Relaxed surfaces of LaY3O6 (Ia-3)

Miller indices refer to the conventional cell with roughly a = 10.8 Å. A slab's termination, or an adsorbate's site, needn't be the most stable one. Unless it was free, the lattice is the bulk crystal's, which may come from another functional.

A (111) slab (24 La, 144 O and 72 Y atoms), relaxed in r2SCAN+rVV10 with the first 80 atoms held:
240
Lattice="15.2363 0 0 7.6182 13.1951 0 0 0 33.3458" pbc="T T F"
O 15.354 2.141 14.04
O 9.414 12.022 14.04
O 20.941 12.226 14.04
O 11.309 1.897 14.386
O 3.606 2.452 14.386
O 17.25 5.191 14.371
O 7.939 8.846 14.386
O 11.107 8.856 14.371
O 17.353 12.344 14.371
O 7.821 2.327 14.564
O 5.723 5.259 14.564
O 9.311 5.61 14.564
Y 3.591 0.126 14.94
Y 5.714 3.047 14.94
Y 13.332 3.047 14.94
Y 9.741 3.425 14.94
Y 7.4 6.724 14.94
Y 5.932 10.022 14.94
La 0 0 15.118
La 7.618 0 15.118
La 3.809 6.598 15.118
La 11.427 6.598 15.118
Y 16.923 3.173 15.296
Y 15.455 6.472 15.296
Y 13.114 9.77 15.296
Y 9.523 10.148 15.296
Y 17.141 10.148 15.296
Y 19.264 13.069 15.296
O 13.543 7.585 15.672
O 17.132 7.936 15.672
O 15.034 10.869 15.672
O 14.916 4.349 15.85
O 19.248 10.743 15.85
O 11.545 11.298 15.85
O 5.502 0.852 15.864
O 11.748 4.339 15.864
O 5.605 8.004 15.864
O 1.913 0.969 16.196
O 13.441 1.173 16.196
O 7.5 11.054 16.196
O 9.414 3.226 17.15
O 5.705 3.43 17.15
O 7.736 6.54 17.15
O 7.939 0.049 17.496
O 11.107 0.059 17.481
O 2.116 3.547 17.481
O 3.691 6.295 17.496
O 11.224 6.851 17.496
O 9.632 9.589 17.481
O 15.439 6.725 17.674
O 13.341 9.657 17.674
O 16.929 10.008 17.674
Y 5.932 1.226 18.05
Y 11.209 4.524 18.05
Y 5.714 7.445 18.05
Y 13.332 7.445 18.05
Y 17.359 7.823 18.05
Y 15.018 11.122 18.05
La 7.618 4.398 18.228
La 15.236 4.398 18.228
La 11.427 10.996 18.228
La 19.045 10.996 18.228
Y 13.114 0.974 18.406
Y 1.905 1.352 18.406
Y 9.523 1.352 18.406
Y 4.027 4.272 18.406
Y 9.304 7.571 18.406
Y 7.836 10.87 18.406
O 15.034 2.072 18.782
O 21.162 11.984 18.782
O 9.514 12.335 18.782
O 4.012 1.946 18.96
O 11.545 2.501 18.96
O 13.12 5.25 18.974
O 7.297 8.748 18.96
O 19.366 8.737 18.974
O 13.223 12.403 18.974
O 7.5 2.257 19.306
O 9.532 5.367 19.306
O 5.823 5.571 19.306
O 5.7 3.22 7.929
O 9.598 3.326 7.929
O 7.557 6.649 7.929
O 7.893 0.037 8.266
O 3.704 6.341 8.266
O 11.258 6.817 8.266
O 11.22 0.071 8.403
O 2.07 3.443 8.403
O 15.391 6.781 8.425
O 9.565 9.681 8.403
O 13.413 9.671 8.425
O 16.905 9.939 8.425
La 7.618 4.398 8.535
La 15.334 4.47 8.842
Y 13.294 7.468 8.803
Y 17.359 7.779 8.803
La 11.44 10.876 8.842
La 18.935 11.045 8.842
Y 15.057 11.144 8.803
Y 6.074 1.263 8.862
Y 11.106 4.629 8.862
Y 5.675 7.304 8.862
Y 9.55 1.386 8.984
Y 4.043 4.232 8.984
Y 9.261 7.578 8.984
Y 13.068 0.931 9.267
Y 1.89 1.412 9.267
Y 7.896 10.852 9.267
O 14.96 2.073 9.372
O 21.198 11.919 9.372
O 9.551 12.398 9.372
O 13.178 5.226 9.632
O 19.358 8.8 9.632
O 13.173 12.364 9.632
O 4.028 1.831 9.718
O 11.637 2.573 9.718
O 7.19 8.791 9.718
O 7.552 2.326 9.999
O 9.446 5.377 9.999
O 5.857 5.492 9.999
O 17.057 7.624 10.96
O 13.311 7.806 10.96
O 15.341 10.96 10.96
O 15.577 4.448 11.188
O 11.3 10.676 11.188
O 18.832 11.267 11.188
O 9.636 0.813 11.271
O 3.504 4.443 11.271
O 9.714 7.939 11.271
O 13.341 0.818 11.458
O 1.656 1.232 11.458
O 7.857 11.145 11.458
Y 14.983 2.369 11.839
Y 13.558 5.617 11.807
Y 18.829 8.933 11.807
Y 13.322 11.84 11.807
Y 20.93 11.791 11.839
Y 9.796 12.231 11.839
La 3.844 2.225 12.02
La 11.388 2.216 12.02
La 7.623 8.754 12.02
La 15.236 8.797 12.016
Y 7.856 2.098 12.172
Y 5.508 5.343 12.172
Y 17.176 5.737 12.177
Y 9.491 5.754 12.172
Y 11.617 8.646 12.177
Y 16.916 12.006 12.177
O 5.928 3.172 12.593
O 9.525 3.547 12.593
O 7.402 6.475 12.593
O 11.627 6.328 12.728
O 19.179 6.906 12.728
O 14.903 13.157 12.728
O 13.253 3.6 12.754
O 20.728 9.677 12.754
O 11.728 13.113 12.754
O 15.13 6.642 13.072
O 17.156 9.782 13.072
O 13.423 9.966 13.072
O 17.049 7.627 20.274
O 13.317 7.811 20.274
O 15.343 10.952 20.274
O 9.602 0.798 20.592
O 15.57 4.437 20.618
O 3.508 4.481 20.592
O 9.744 7.916 20.592
O 11.294 10.688 20.618
O 18.845 11.266 20.618
O 13.33 0.851 20.753
O 1.69 1.226 20.753
O 7.835 11.118 20.753
Y 14.999 2.3 21.174
Y 13.557 5.587 21.169
Y 18.856 8.947 21.169
Y 20.981 11.839 21.174
Y 13.297 11.856 21.169
Y 9.729 12.251 21.174
La 3.774 2.173 21.326
La 11.467 2.182 21.326
La 7.613 8.84 21.326
La 15.236 8.797 21.33
Y 7.872 2.03 21.507
Y 5.44 5.363 21.507
Y 9.543 5.802 21.507
Y 17.151 5.753 21.539
Y 11.643 8.661 21.539
Y 16.915 11.976 21.539
O 5.962 3.166 21.887
O 9.513 3.58 21.887
O 7.379 6.449 21.887
O 13.218 3.586 22.075
O 20.758 9.654 22.075
O 11.733 13.15 22.075
O 11.641 6.327 22.158
O 19.173 6.918 22.158
O 14.895 13.146 22.158
O 15.131 6.634 22.386
O 17.162 9.787 22.386
O 13.415 9.969 22.386
O 15.303 2.072 23.347
O 9.379 12.101 23.347
O 21.027 12.217 23.347
O 11.218 1.825 23.628
O 3.59 2.567 23.628
O 8.047 8.802 23.628
O 17.299 5.229 23.714
O 11.115 8.794 23.714
O 17.294 12.367 23.714
O 7.895 2.326 23.974
O 5.685 5.195 23.974
O 9.275 5.674 23.974
Y 5.728 2.986 24.079
Y 9.787 3.467 24.079
Y 7.34 6.742 24.079
Y 3.575 0.167 24.362
Y 13.304 3.013 24.362
Y 5.975 10.016 24.362
Y 16.781 3.136 24.484
Y 15.416 6.45 24.543
La 11.538 6.549 24.504
La 19.033 6.718 24.504
Y 13.114 9.815 24.543
Y 17.179 10.126 24.543
Y 9.561 10.29 24.484
Y 19.367 12.965 24.484
La 15.139 13.124 24.504
La 0 0 24.81
O 5.548 0.956 24.943
O 11.635 4.327 24.943
O 13.568 7.655 24.921
O 5.672 7.913 24.943
O 17.06 7.923 24.921
O 15.082 10.813 24.921
O 14.962 4.361 25.079
O 19.215 10.777 25.079
O 11.532 11.252 25.079
O 13.257 1.073 25.417
O 1.919 1.178 25.417
O 7.679 10.944 25.417
